Relaxed surfaces of Zn2Ge3O8 (P4332)

Miller indices refer to the conventional cell with roughly a = 8.3 Å. A slab's termination, or an adsorbate's site, needn't be the most stable one. Unless it was free, the lattice is the bulk crystal's, which may come from another functional.

A (100) slab (15 Ge, 40 O and 10 Zn atoms), relaxed in r2SCAN:
65
Lattice="8.2166 0 0 0 8.2166 0 0 0 24.1688" pbc="T T F"
O 7.455 3.559 7.383
Zn 6.772 1.822 7.638
O 2.756 3.141 7.562
O 0.447 1.408 7.77
O 7.013 6.966 7.817
Ge 1.106 3.085 8.034
O 5.375 5.207 8.101
O 5.318 0.789 8.163
O 0.875 5.092 8.194
Ge 7.211 5.152 8.195
O 3.428 7.053 8.179
Ge 5.193 7.071 8.209
Zn 3.938 3.994 8.77
Zn 0.099 8.152 8.945
O 1.094 3.237 9.859
Ge 5.122 1.068 10.023
O 7.396 5.201 10.013
O 1.25 7.044 9.958
Ge 3.056 7.194 9.991
O 5.116 7.288 10.044
O 3.267 0.794 10.127
O 4.984 2.874 10.141
Ge 1.048 5.14 10.064
O 2.999 5.218 10.137
O 7.022 0.921 10.213
Zn 2.039 2.011 11.03
Zn 6.19 6.116 11.222
O 1.236 5.054 11.872
O 3.222 6.976 11.895
Ge 7.236 1.041 12.032
O 5.223 1.141 11.974
O 4.958 4.894 12.022
O 6.948 2.904 12.147
Ge 5.145 3.091 12.084
Ge 3.095 5.182 12.137
O 3.195 3.169 12.194
O 0.814 1.167 12.274
O 7.108 7.398 12.297
Zn 8.17 4.135 12.947
Zn 4.065 8.201 13.139
O 7.272 0.944 14.032
O 2.848 1.212 14.042
O 4.928 2.93 14.028
O 2.975 4.967 13.956
O 1.126 3.061 14.125
Ge 3.122 3.067 14.146
Ge 7.194 7.211 14.105
Ge 1.032 1.002 14.178
O 7.255 5.342 14.156
O 0.881 7.413 14.211
O 5.291 7.256 14.31
Zn 1.989 6.261 15.224
Zn 6.048 1.884 15.399
O 0.891 1.374 15.989
Ge 0.908 3.139 15.959
O 2.843 3.264 16.006
Ge 7.206 5.156 15.974
O 7.146 7.037 15.975
O 7.261 3.321 16.068
Ge 5.139 7.268 16.134
O 0.804 4.959 16.352
O 3.462 6.609 16.399
Zn 3.876 4.718 16.531
O 5.195 0.702 16.607
O 5.613 5.401 16.786

A (100) slab (15 Ge, 40 O and 10 Zn atoms), relaxed in r2SCAN:
65
Lattice="8.2166 0 0 0 8.2166 0 0 0 24.2526" pbc="T T F"
O 0.479 1.251 7.131
Zn 1.614 2.66 7.264
O 1.504 4.57 7.522
O 4.642 4.591 7.478
O 5.392 1.236 7.761
Ge 7.206 1.083 7.99
Ge 3.083 5.283 8.047
O 3.069 6.975 7.953
O 6.937 3.057 8.129
O 7.157 7.478 8.136
Ge 5.114 3.023 8.194
O 3.262 2.586 8.26
Zn 4.125 0.032 8.82
Zn 0.048 4.266 8.86
O 2.986 4.805 9.798
O 7.475 1.036 9.923
Ge 7.22 7.158 9.863
O 4.943 2.95 10.031
O 1.152 2.862 10.146
Ge 3.095 2.925 10.113
O 2.875 1.023 10.185
O 7.392 5.38 10.183
O 0.862 7.407 10.216
O 5.401 7.399 10.188
Ge 1.103 0.951 10.424
Zn 2.083 6.072 10.92
Zn 6.249 2.088 11.18
O 2.895 3.218 11.931
O 7.124 7.118 12.017
Ge 5.189 7.223 11.979
O 7.412 3.364 12.065
Ge 7.242 5.188 12.126
O 3.349 7.02 12.08
O 0.857 1.295 12.173
O 0.955 5.07 12.236
O 5.419 5.358 12.187
O 5.272 0.841 12.322
Ge 1.06 3.135 12.274
Zn 4.142 4.195 13.073
Zn 8.126 0.029 13.333
Ge 3.005 7.265 13.829
O 1.245 7.024 14.036
O 3.077 0.82 14.068
Ge 4.98 1.041 14.14
O 1.237 3.347 14.064
O 7.434 5.337 14.07
O 4.916 7.315 14.107
O 5.004 2.889 14.221
O 3.091 5.421 14.329
Ge 0.996 5.166 14.39
O 6.859 0.931 14.454
Zn 2.086 2.071 15.433
Zn 6.32 6.21 15.393
O 4.641 1.208 15.993
Ge 5.078 3.059 16.059
O 5.111 4.883 16.124
O 1.316 5.103 16.117
Ge 7.337 1.029 16.206
O 0.812 1.015 16.299
Ge 3.137 5.152 16.263
O 3.29 3.338 16.492
O 6.624 7.666 16.731
O 6.645 2.588 16.774
Zn 4.715 7.776 16.989
O 3.305 6.642 17.122

A (100) slab with Ge6O12 beyond the crystal's formula (36 Ge, 92 O and 20 Zn atoms), relaxed in r2SCAN:
148
Lattice="8.2166 0 0 0 16.4332 0 0 0 24.6453" pbc="T T F"
O 3.978 12.382 6.546
O 4.834 15.102 6.725
O 6.821 12.913 6.906
O 1.335 2.906 6.997
O 6.862 5.025 7.036
O 1.26 11.094 6.97
O 4.878 2.862 7.061
O 3.108 9.477 7.14
Ge 5.273 13.53 7.174
O 2.926 1.151 7.286
O 3.466 4.89 7.327
Ge 3.016 11.222 7.333
Ge 1.07 1.027 7.381
O 7.491 1.235 7.354
Ge 3.122 2.94 7.419
O 1.258 7.547 7.357
Ge 0.992 9.289 7.355
O 7.426 9.454 7.408
O 1.174 15.671 7.387
Ge 5.332 4.501 7.526
Zn 0.055 4.091 7.948
Zn 8.156 12.304 8.025
Zn 4.241 16.338 7.978
Zn 4.015 8.435 8.402
O 1.26 5.346 9.001
O 4.868 13.423 8.985
O 1.306 13.498 8.97
Ge 7.136 1.07 9.104
O 3.027 11.537 9.107
O 3.001 3.271 9.211
O 5.038 5.149 9.18
Ge 1.032 7.138 9.154
O 1.027 9.241 9.215
Ge 7.195 9.31 9.188
Ge 1 15.336 9.153
O 0.942 0.948 9.26
Ge 3.127 5.108 9.251
O 3.071 7.067 9.315
O 7.457 7.425 9.344
O 7.406 15.55 9.333
O 5.341 0.864 9.35
O 7.297 2.966 9.388
O 5.401 9.178 9.414
O 3.027 15.265 9.395
O 7.358 11.169 9.478
Ge 3.092 13.35 9.459
Zn 6.152 14.37 10.206
Zn 6.269 6.191 10.259
Zn 2.057 2.075 10.397
Zn 2.076 10.339 10.439
O 7.072 1.157 11.122
O 3.189 5.322 11.081
O 1.288 7.323 11.061
O 3.351 9.081 11.115
O 1.24 15.442 11.085
O 3.319 0.87 11.19
Ge 5.132 1.069 11.241
Ge 7.179 3.154 11.197
O 7.116 9.377 11.207
O 3.191 13.493 11.214
Ge 3.094 7.184 11.304
Ge 5.157 9.27 11.329
Ge 7.191 11.355 11.272
Ge 3.049 15.462 11.318
O 5.302 2.881 11.368
O 5.072 7.323 11.388
O 5.303 11.092 11.425
O 5.032 15.508 11.404
O 0.831 3.038 11.489
O 7.067 4.944 11.485
O 7.044 13.16 11.469
O 0.862 11.261 11.573
Zn 8.182 16.377 12.201
Zn 4.1 4.091 12.319
Zn 0.057 8.175 12.343
Zn 4.094 12.248 12.427
O 3.281 7.133 13.104
O 3.242 15.38 13.125
O 5.291 0.842 13.152
O 7.286 3.189 13.229
O 5.243 9.046 13.188
O 7.016 15.208 13.244
Ge 1.047 3.139 13.285
O 7.029 6.982 13.254
O 7.259 11.425 13.27
Ge 7.169 13.4 13.341
O 0.904 1.171 13.412
O 0.79 4.986 13.432
Ge 7.19 5.156 13.378
Ge 5.15 7.237 13.438
Ge 1.026 11.294 13.385
Ge 5.129 15.489 13.387
O 2.861 3.151 13.507
O 5.24 5.265 13.476
O 5.222 13.484 13.486
O 0.935 9.428 13.58
O 2.828 11.407 13.64
O 0.756 13.183 13.552
Zn 2.056 6.18 14.224
Zn 2.024 14.451 14.233
Zn 6.167 2.051 14.403
Zn 6.06 10.291 14.425
Ge 1.008 1.034 15.164
O 1.085 2.948 15.22
O 5.018 7.06 15.24
O 4.979 15.291 15.187
O 4.912 3.228 15.282
O 6.974 4.975 15.269
O 4.879 11.533 15.334
O 6.935 13.285 15.259
Ge 3.098 3.018 15.441
O 3.164 5.057 15.367
O 1.128 7.373 15.433
Ge 0.991 9.207 15.414
O 1.029 11.167 15.359
O 3.087 13.351 15.45
Ge 5.18 5.159 15.517
O 7.293 9.233 15.468
Ge 3.091 11.24 15.542
Ge 5.14 13.435 15.484
O 1.07 15.655 15.544
O 2.801 1.178 15.63
O 7.454 1.114 15.651
O 2.854 9.451 15.682
Zn 0.104 12.547 16.277
Zn 4.163 0.017 16.609
Zn 8.079 4.01 16.631
Zn 4.059 8.165 16.706
Ge 6.998 8.586 17.124
O 2.938 3.328 17.221
Ge 3.041 5.112 17.25
Ge 0.993 7.025 17.224
O 1.186 5.239 17.342
O 4.834 5.333 17.27
O 0.643 8.98 17.328
O 2.849 11.671 17.321
Ge 3.113 13.42 17.307
O 4.897 13.57 17.262
Ge 1.093 15.355 17.318
Ge 7.047 1.221 17.459
O 1.016 13.605 17.521
O 7.452 6.946 17.577
O 5.467 9.113 17.606
O 5.496 0.611 17.736
O 2.775 6.992 17.655
O 2.851 15.231 17.674
O 7.494 2.792 17.906
O 0.115 0.067 18.104

A (100) slab with Ge3O6 beyond the crystal's formula (36 Ge, 94 O and 22 Zn atoms), relaxed in r2SCAN:
152
Lattice="8.2166 0 0 0 16.4332 0 0 0 26.223" pbc="T T F"
O 4.659 3.775 7.4
O 4.794 7.003 7.544
O 1.263 3.057 7.734
O 6.83 12.944 7.686
O 1.201 11.065 7.844
O 3.044 1.485 7.906
O 7.029 5.294 7.894
Zn 2.917 7.1 7.896
O 2.775 9.258 7.853
O 4.834 10.772 7.933
O 3.516 12.86 7.939
Ge 1.11 1.249 8.107
O 7.51 1.329 8.13
Ge 3.064 3.346 8.083
Ge 5.344 5.318 8.066
O 1.327 15.899 8.084
Zn 5.352 8.753 8.185
Ge 0.931 9.238 8.214
Ge 3.024 11.034 8.193
O 2.776 5.174 8.285
O 1.039 7.43 8.251
O 7.318 9.349 8.27
Ge 5.326 12.487 8.281
Zn 8.21 4.2 8.834
Zn 0.048 12.361 8.819
Zn 3.959 0.407 9.112
O 1.307 13.634 9.652
O 4.891 5.337 9.821
Ge 1.058 15.456 9.836
Ge 7.213 1.16 9.885
O 3.059 3.329 9.944
O 5.03 13.316 9.851
O 1.031 1.08 9.983
O 2.944 11.477 9.954
Ge 3.131 13.341 9.961
O 3.137 15.315 10.001
O 7.47 15.663 10.025
O 5.422 0.984 10.136
Ge 3.003 5.157 10.149
O 0.923 9.229 10.06
Ge 7.208 9.327 10.147
O 7.343 3.003 10.236
O 1.056 5.276 10.173
Ge 0.922 7.062 10.187
O 2.857 7.093 10.191
O 5.41 9.159 10.201
O 7.329 11.229 10.238
O 7.388 7.427 10.29
Zn 6.27 14.447 10.952
Zn 6.119 6.157 11.062
Zn 2.08 2.21 11.195
Zn 2.064 10.318 11.263
O 3.363 0.895 11.827
O 3.199 13.577 11.768
O 1.304 15.562 11.752
O 7.109 1.188 11.938
Ge 5.168 1.121 12.033
Ge 7.189 3.177 12.036
O 3.216 5.342 11.954
O 1.234 7.354 12.035
O 3.322 9.118 12.007
O 7.119 9.446 12.042
Ge 3.109 15.453 11.987
Ge 3.064 7.248 12.126
Ge 5.121 9.31 12.088
Ge 7.195 11.442 12.056
O 5.092 15.575 12.111
O 5.297 2.926 12.185
O 5.032 7.35 12.221
O 5.323 11.134 12.171
O 7.07 13.239 12.244
O 7.034 4.964 12.312
O 0.845 11.319 12.315
O 0.837 3.028 12.388
Zn 0.079 0.012 13.033
Zn 4.107 12.376 12.998
Zn 4.049 4.082 13.197
Zn 8.187 8.222 13.215
O 3.277 15.391 13.799
O 5.245 0.895 13.918
O 3.254 7.168 13.937
O 5.297 9.091 13.975
O 7.29 11.513 14.035
O 7.045 15.278 14
O 7.234 3.192 14.079
O 6.977 6.993 14.089
Ge 1.059 11.396 14.128
Ge 7.233 13.466 14.148
Ge 5.155 15.539 14.111
Ge 0.98 3.09 14.198
Ge 7.123 5.177 14.184
Ge 5.106 7.298 14.243
O 2.886 11.505 14.211
O 0.811 13.264 14.221
O 5.225 13.576 14.16
O 5.19 5.264 14.317
O 0.9 9.511 14.318
O 0.905 1.192 14.385
O 2.787 3.2 14.446
O 0.716 4.967 14.391
Zn 1.981 6.283 15.036
Zn 2.086 14.46 14.955
Zn 6.053 2.088 15.243
Zn 6.211 10.295 15.196
O 4.981 15.363 15.932
O 4.986 7.083 16.039
O 4.955 11.579 15.95
O 6.926 13.328 16.021
O 6.889 5.023 16.091
Ge 1.135 9.301 16.113
O 3.071 9.422 16.082
O 1.273 11.248 16.069
Ge 3.206 11.207 16.063
Ge 5.126 13.474 16.073
Ge 0.962 0.979 16.196
O 0.946 2.935 16.176
O 4.836 3.285 16.184
O 3.062 5.154 16.225
O 3.198 13.366 16.172
O 7.288 0.949 16.341
Ge 5.1 5.224 16.339
O 1.055 7.467 16.281
O 1.161 15.561 16.265
Ge 3.031 3.096 16.355
O 7.455 9.479 16.424
O 2.785 1.275 16.524
Zn 0.151 4.461 17.099
Zn 4.065 0.057 17.385
Zn 4.122 8.297 17.411
Ge 7.006 0.159 17.935
O 5.023 13.507 17.95
O 1.35 9.293 17.97
O 3.095 11.571 17.996
Zn 6.974 12.879 18.049
Ge 3.195 13.38 18.023
Ge 1.091 15.156 18.04
O 2.724 3.536 18.104
Ge 2.972 5.321 18.096
O 4.787 5.366 18.096
Ge 1.044 7.45 18.137
Ge 6.991 9.442 18.173
O 0.588 0.535 18.276
O 1.047 5.582 18.288
O 5.304 9.414 18.332
O 7.497 14.878 18.3
Zn 1.21 11.231 18.35
O 1.356 13.387 18.403
O 2.917 15.203 18.375
O 5.499 0.623 18.519
O 2.84 7.138 18.481
O 7.541 11.132 18.69
O 7.671 7.89 18.826

A (100) slab with Ge3O6 beyond the crystal's formula (36 Ge, 94 O and 22 Zn atoms), relaxed in r2SCAN:
152
Lattice="8.2166 0 0 0 16.4332 0 0 0 26.223" pbc="T T F"
O 4.652 11.601 7.378
O 5.109 15.064 7.544
Zn 6.395 10.907 7.649
O 4.894 2.833 7.838
O 1.363 2.863 7.767
O 6.869 4.993 7.797
O 1.225 11.16 7.782
O 6.826 12.77 7.778
O 2.998 9.543 8.02
Ge 5.147 13.437 8.041
O 2.948 1.094 8.055
O 7.511 1.243 8.145
O 3.473 4.857 8.089
O 1.186 7.588 8.145
Ge 1.084 0.987 8.18
Ge 3.141 2.886 8.204
Ge 1.113 9.351 8.187
O 7.415 9.446 8.178
Ge 3.029 11.403 8.155
O 3.104 13.238 8.213
O 1.148 15.634 8.234
Ge 5.336 4.479 8.293
Zn 0.052 4.024 8.704
Zn 4.281 16.274 8.733
Zn 0.075 12.524 8.95
Zn 3.952 8.514 9.268
O 1.257 5.314 9.744
Ge 7.136 1.077 9.895
O 5.037 5.151 9.937
Ge 1.017 7.087 9.916
O 4.999 13.375 9.86
O 3.008 3.251 9.989
Ge 3.131 5.086 10.002
O 0.966 9.273 10.021
O 3.026 11.486 9.983
Ge 1.007 15.383 10.032
O 5.343 0.877 10.124
O 0.967 0.971 10.053
O 3.04 7.059 10.068
O 7.446 7.408 10.108
Ge 7.24 9.274 10.067
Ge 3.1 13.365 10.107
O 1.192 13.552 10.051
O 7.299 2.972 10.172
O 5.427 9.191 10.187
O 3.05 15.286 10.163
O 7.416 15.606 10.17
O 7.343 11.159 10.257
Zn 6.251 6.171 11.044
Zn 6.191 14.392 11.014
Zn 2.072 2.077 11.222
Zn 2.078 10.369 11.244
O 3.187 5.317 11.831
O 1.272 7.31 11.821
O 7.078 1.18 11.924
O 3.343 9.059 11.856
O 3.221 13.521 11.922
O 1.278 15.524 11.931
O 3.342 0.868 11.982
Ge 5.143 1.081 12.018
Ge 7.184 3.162 11.986
O 7.117 9.353 12.008
O 5.301 2.898 12.142
Ge 3.08 7.164 12.07
Ge 5.141 9.262 12.122
Ge 7.181 11.36 12.067
Ge 3.097 15.441 12.083
O 5.063 7.322 12.154
O 5.308 11.075 12.23
O 5.071 15.526 12.192
O 0.824 3.029 12.298
O 7.074 4.956 12.264
O 7.066 13.154 12.275
O 0.84 11.236 12.382
Zn 8.211 0.014 13.063
Zn 4.097 4.096 13.09
Zn 0.072 8.148 13.149
Zn 4.054 12.28 13.141
O 5.295 0.861 13.934
O 3.262 7.124 13.872
O 3.296 15.352 13.896
O 7.258 3.216 14.017
O 7.017 6.99 14.044
O 5.215 9.035 13.973
O 7.023 15.202 14.03
Ge 1.013 3.117 14.108
O 7.259 11.413 14.077
Ge 7.179 13.399 14.128
O 0.769 4.988 14.22
Ge 7.18 5.159 14.173
O 5.232 5.284 14.25
Ge 5.134 7.223 14.223
Ge 1.026 11.271 14.187
Ge 5.154 15.52 14.174
O 0.874 1.219 14.301
O 2.83 3.229 14.28
O 5.226 13.457 14.253
O 0.938 9.407 14.389
O 2.837 11.397 14.424
O 0.758 13.156 14.391
Zn 2.039 6.169 15.002
Zn 2.024 14.49 14.975
Zn 6.138 2.081 15.186
Zn 6.065 10.269 15.2
O 4.907 3.292 16.044
O 5.008 7.064 16.028
O 5.005 15.279 15.993
Ge 1.003 1.056 16.109
O 1.068 2.982 16.051
O 6.975 4.993 16.075
O 4.884 11.51 16.132
O 6.904 13.289 16.061
O 2.914 1.237 16.16
Ge 3.094 3.065 16.173
O 3.145 5.087 16.171
O 1.113 7.351 16.236
Ge 0.983 9.182 16.225
O 1.052 11.149 16.163
O 3.146 13.38 16.206
Ge 5.089 13.394 16.168
O 1.075 15.606 16.239
Ge 5.187 5.17 16.326
O 7.287 9.223 16.267
Ge 3.1 11.192 16.329
O 7.325 1.075 16.365
O 2.854 9.418 16.492
Zn 0.166 12.621 16.976
Zn 4.035 0.219 17.267
Zn 8.048 3.945 17.465
Zn 4.054 8.114 17.522
Ge 6.99 8.574 17.922
O 1.007 0.93 18.006
O 2.973 3.307 17.98
Ge 3.029 5.089 18.045
Ge 0.969 6.981 18.021
Ge 2.995 13.474 18.038
O 4.817 5.363 18.075
O 0.63 8.961 18.13
O 2.909 11.704 18.086
O 4.906 13.557 18.058
Ge 1.079 15.529 18.064
Ge 7.175 1.129 18.181
O 1.163 5.194 18.165
O 1.114 13.665 18.211
O 5.496 0.465 18.45
O 7.432 6.931 18.382
O 5.456 9.093 18.409
O 2.884 15.283 18.435
O 2.743 6.967 18.466
Zn 5.924 15.035 18.562
O 7.216 2.758 18.676
O 7.671 15.724 18.837

A (100) slab with Ge3O6 beyond the crystal's formula (18 Ge, 46 O and 10 Zn atoms), relaxed in r2SCAN:
74
Lattice="8.2166 0 0 0 8.2166 0 0 0 24.554" pbc="T T F"
O 5.278 1.301 6.909
O 5.329 4.841 6.98
O 3.193 6.846 6.975
O 7.027 2.913 7.131
Ge 7.148 1.034 7.315
O 0.714 1.162 7.341
Ge 5.203 3.08 7.317
O 3.292 3.446 7.263
O 6.937 7.462 7.327
Ge 3.7 5.315 7.47
Zn 4.086 0.039 7.92
Zn 7.958 3.99 8.338
O 2.882 1.243 8.983
Ge 1.083 0.979 9.109
O 4.941 2.977 9.125
O 3.091 5.023 9.134
Ge 7.096 7.187 9.101
O 7.198 0.976 9.188
Ge 3.093 3.11 9.211
O 1.156 3.074 9.268
O 0.79 7.411 9.301
O 7.259 5.391 9.354
O 5.221 7.325 9.384
Zn 2.017 6.238 10.207
Zn 6.094 2.057 10.391
O 0.907 1.271 11.01
O 2.898 3.179 11.04
O 7.355 3.343 11.057
O 7.027 7.101 11.131
Ge 1.018 3.083 11.235
Ge 5.053 7.187 11.196
O 0.89 5.062 11.343
Ge 7.132 5.148 11.256
O 5.315 5.299 11.367
O 3.255 7.084 11.435
O 5.173 0.842 11.513
Zn 0.003 0.042 12.255
Zn 4.111 4.066 12.299
O 1.065 3.267 13.041
O 7.363 5.241 13.119
O 1.207 7.026 13.187
O 4.998 7.262 13.211
Ge 5.126 1.025 13.319
Ge 3.024 7.177 13.298
Ge 0.945 5.138 13.358
O 2.919 5.224 13.423
O 3.247 0.765 13.497
O 7.006 0.93 13.514
O 5.015 2.837 13.544
Zn 1.985 2.052 14.163
Zn 6.126 6.087 14.347
O 1.112 5 15.17
O 3.151 6.934 15.2
O 5.264 1.034 15.286
Ge 7.201 0.998 15.343
O 4.898 4.913 15.253
O 0.833 1.131 15.429
O 3.09 3.133 15.366
Ge 5.191 3.129 15.445
O 7.199 7.302 15.421
Ge 2.988 5.138 15.453
O 6.99 2.865 15.571
Zn 3.85 0.118 16.216
Zn 8.195 4.069 16.634
Ge 7.808 7.01 17.084
Ge 1.095 1.028 17.237
O 4.822 2.946 17.213
Ge 3.039 3.074 17.239
O 2.828 4.863 17.227
O 7.401 0.663 17.291
O 2.918 1.196 17.423
O 1.17 2.807 17.645
O 7.301 5.479 17.579
O 1.221 7.484 17.575

A (100) slab with OH added as an adsorbate (12 Ge, 1 H, 33 O and 8 Zn atoms, net moment 1 μB), relaxed in r2SCAN with the first 27 atoms held:
54
Lattice="8.2166 0 0 0 8.2166 0 0 0 22.1147" pbc="T T F"
O 7.447 3.581 6.128
O 2.736 3.174 6.325
Zn 6.77 1.828 6.403
O 0.446 1.433 6.525
O 6.995 6.989 6.567
Ge 1.075 3.134 6.768
O 5.363 5.221 6.84
O 5.301 0.8 6.91
Ge 7.198 5.179 6.942
O 0.852 5.137 6.959
O 3.409 7.048 6.95
Ge 5.173 7.085 6.963
Zn 3.936 4.013 7.524
Zn 0.11 8.158 7.687
O 1.031 3.276 8.589
O 1.241 7.059 8.748
Ge 5.121 1.071 8.775
O 7.361 5.225 8.761
Ge 3.053 7.2 8.771
O 5.103 7.288 8.802
O 3.275 0.79 8.854
O 7.016 0.932 8.937
O 4.982 2.879 8.894
Ge 0.994 5.159 8.858
O 2.972 5.233 8.903
Zn 2.032 2.025 9.619
Zn 6.185 6.133 9.996
O 5.238 1.1 10.709
Ge 7.205 1.089 10.744
O 1.18 5.042 10.676
O 3.219 6.959 10.711
O 3.141 3.19 10.842
O 4.953 4.923 10.786
O 0.836 1.12 10.853
O 6.939 2.943 10.871
Ge 5.088 3.099 10.876
Ge 3.081 5.109 10.855
O 7.193 7.394 10.996
Zn 8.13 4.027 11.901
Zn 4.168 8.162 11.956
O 7.346 0.993 12.67
Ge 1.09 1.134 12.652
O 4.872 2.951 12.67
O 2.943 4.967 12.711
O 2.886 1.132 12.805
Ge 7.304 7.281 12.777
O 1.185 2.904 12.993
Ge 3.138 3.05 13.076
O 7.741 5.565 13.096
Zn 1.456 5.884 13.287
O 5.557 7.476 13.273
O 0.83 7.695 13.413
O 3.112 3.188 14.841
H 4.021 3.229 15.157

A (100) slab with OH added as an adsorbate (12 Ge, 1 H, 33 O and 8 Zn atoms, net moment 1 μB), relaxed in r2SCAN with the first 27 atoms held:
54
Lattice="8.2166 0 0 0 8.2166 0 0 0 22.1147" pbc="T T F"
O 7.447 3.581 6.128
O 2.736 3.174 6.325
Zn 6.77 1.828 6.403
O 0.446 1.433 6.525
O 6.995 6.989 6.567
Ge 1.075 3.134 6.768
O 5.363 5.221 6.84
O 5.301 0.8 6.91
Ge 7.198 5.179 6.942
O 0.852 5.137 6.959
O 3.409 7.048 6.95
Ge 5.173 7.085 6.963
Zn 3.936 4.013 7.524
Zn 0.11 8.158 7.687
O 1.031 3.276 8.589
O 1.241 7.059 8.748
Ge 5.121 1.071 8.775
O 7.361 5.225 8.761
Ge 3.053 7.2 8.771
O 5.103 7.288 8.802
O 3.275 0.79 8.854
O 7.016 0.932 8.937
O 4.982 2.879 8.894
Ge 0.994 5.159 8.858
O 2.972 5.233 8.903
Zn 2.032 2.025 9.619
Zn 6.185 6.133 9.996
O 5.255 1.122 10.717
O 1.184 5.035 10.66
O 3.234 6.997 10.718
Ge 7.223 1.064 10.758
O 3.119 3.171 10.811
O 4.927 4.916 10.779
O 0.856 1.121 10.854
O 6.98 2.957 10.895
Ge 5.162 3.111 10.854
Ge 3.054 5.196 10.881
O 7.211 7.375 11.003
Zn 8.172 4.067 11.929
Zn 4.275 8.105 12.054
Ge 1.061 1.049 12.666
O 7.378 0.988 12.662
O 4.814 2.947 12.672
Ge 3.047 2.998 12.654
O 2.842 4.886 12.702
O 2.887 1.108 12.771
Ge 7.259 7.227 12.806
O 1.224 2.847 13.055
O 7.791 5.518 13.139
O 5.556 7.3 13.256
O 0.805 7.647 13.426
Zn 1.425 5.805 13.815
O 2.08 5.636 15.543
H 2.977 5.282 15.578

A (100) slab (12 Ge, 32 O and 8 Zn atoms), relaxed in r2SCAN with the first 27 atoms held:
52
Lattice="8.2166 0 0 0 8.2166 0 0 0 22.1147" pbc="T T F"
O 7.447 3.581 6.128
O 2.736 3.174 6.325
Zn 6.77 1.828 6.403
O 0.446 1.433 6.525
O 6.995 6.989 6.567
Ge 1.075 3.134 6.768
O 5.363 5.221 6.84
O 5.301 0.8 6.91
Ge 7.198 5.179 6.942
O 0.852 5.137 6.959
O 3.409 7.048 6.95
Ge 5.173 7.085 6.963
Zn 3.936 4.013 7.524
Zn 0.11 8.158 7.687
O 1.031 3.276 8.589
O 1.241 7.059 8.748
Ge 5.121 1.071 8.775
O 7.361 5.225 8.761
Ge 3.053 7.2 8.771
O 5.103 7.288 8.802
O 3.275 0.79 8.854
O 7.016 0.932 8.937
O 4.982 2.879 8.894
Ge 0.994 5.159 8.858
O 2.972 5.233 8.903
Zn 2.032 2.025 9.619
Zn 6.185 6.133 9.996
O 5.244 1.125 10.712
O 1.2 5.04 10.678
O 3.234 6.987 10.721
Ge 7.221 1.051 10.757
Ge 5.163 3.092 10.844
O 3.114 3.179 10.812
O 4.942 4.899 10.761
Ge 3.096 5.179 10.84
O 0.855 1.117 10.852
O 6.975 2.951 10.866
O 7.188 7.384 11.026
Zn 8.105 4.049 11.929
Zn 4.281 8.121 12.092
O 7.363 1.03 12.654
Ge 1.018 1.072 12.672
O 4.808 2.939 12.665
Ge 3.044 2.977 12.651
O 2.916 4.908 12.704
O 2.854 1.112 12.774
Ge 7.142 7.242 12.847
O 1.221 2.882 13.048
O 7.772 5.542 13.089
Zn 1.449 5.939 13.211
O 5.481 7.281 13.288
O 0.768 7.69 13.485

A (100) slab (12 Ge, 32 O and 8 Zn atoms), relaxed in HSE06+D4 with the first 27 atoms held:
52
Lattice="8.2166 0 0 0 8.2166 0 0 0 22.1147" pbc="T T F"
O 7.447 3.581 6.128
O 2.736 3.174 6.325
Zn 6.77 1.828 6.403
O 0.446 1.433 6.525
O 6.995 6.989 6.567
Ge 1.075 3.134 6.768
O 5.363 5.221 6.84
O 5.301 0.8 6.91
Ge 7.198 5.179 6.942
O 0.852 5.137 6.959
O 3.409 7.048 6.95
Ge 5.173 7.085 6.963
Zn 3.936 4.013 7.524
Zn 0.11 8.158 7.687
O 1.031 3.276 8.589
O 1.241 7.059 8.748
Ge 5.121 1.071 8.775
O 7.361 5.225 8.761
Ge 3.053 7.2 8.771
O 5.103 7.288 8.802
O 3.275 0.79 8.854
O 7.016 0.932 8.937
O 4.982 2.879 8.894
Ge 0.994 5.159 8.858
O 2.972 5.233 8.903
Zn 2.032 2.025 9.619
Zn 6.185 6.133 9.996
O 5.248 1.13 10.695
Ge 7.218 1.058 10.743
O 4.938 4.894 10.744
O 1.209 5.039 10.665
O 3.238 6.979 10.703
O 0.847 1.118 10.833
Ge 5.165 3.094 10.822
O 3.116 3.185 10.789
Ge 3.1 5.176 10.818
O 6.97 2.948 10.851
O 7.185 7.398 11.009
Zn 8.106 4.045 11.905
Zn 4.284 8.128 12.071
O 7.372 1.034 12.629
Ge 1.019 1.076 12.638
O 4.798 2.94 12.632
Ge 3.041 2.978 12.613
O 2.848 1.119 12.733
O 2.911 4.899 12.674
Ge 7.153 7.252 12.818
O 1.229 2.876 13.014
O 7.777 5.555 13.049
Zn 1.451 5.944 13.185
O 5.498 7.296 13.262
O 0.769 7.699 13.445

A (100) slab with OH added as an adsorbate (12 Ge, 1 H, 33 O and 8 Zn atoms, net moment 1 μB), relaxed in HSE06+D4 with the first 27 atoms held:
54
Lattice="8.2166 0 0 0 8.2166 0 0 0 22.1147" pbc="T T F"
O 7.447 3.581 6.128
O 2.736 3.174 6.325
Zn 6.77 1.828 6.403
O 0.446 1.433 6.525
O 6.995 6.989 6.567
Ge 1.075 3.134 6.768
O 5.363 5.221 6.84
O 5.301 0.8 6.91
Ge 7.198 5.179 6.942
O 0.852 5.137 6.959
O 3.409 7.048 6.95
Ge 5.173 7.085 6.963
Zn 3.936 4.013 7.524
Zn 0.11 8.158 7.687
O 1.031 3.276 8.589
O 1.241 7.059 8.748
Ge 5.121 1.071 8.775
O 7.361 5.225 8.761
Ge 3.053 7.2 8.771
O 5.103 7.288 8.802
O 3.275 0.79 8.854
O 7.016 0.932 8.937
O 4.982 2.879 8.894
Ge 0.994 5.159 8.858
O 2.972 5.233 8.903
Zn 2.032 2.025 9.619
Zn 6.185 6.133 9.996
O 5.245 1.104 10.693
Ge 7.204 1.097 10.732
O 1.188 5.045 10.664
O 3.222 6.951 10.691
O 0.828 1.118 10.836
Ge 5.094 3.107 10.848
O 3.142 3.195 10.833
O 4.948 4.921 10.765
Ge 3.084 5.107 10.83
O 6.937 2.938 10.858
O 7.181 7.405 10.988
Zn 8.131 4.03 11.877
Zn 4.133 8.198 11.897
Ge 1.087 1.149 12.624
O 4.872 2.951 12.631
O 7.357 0.987 12.653
O 2.946 4.966 12.679
O 2.878 1.149 12.773
Ge 7.345 7.294 12.75
O 1.19 2.909 12.955
Ge 3.141 3.059 13.024
O 7.754 5.584 13.068
Zn 1.47 5.888 13.28
O 5.585 7.495 13.286
O 0.853 7.709 13.38
O 3.118 3.192 14.791
H 4.023 3.211 15.11
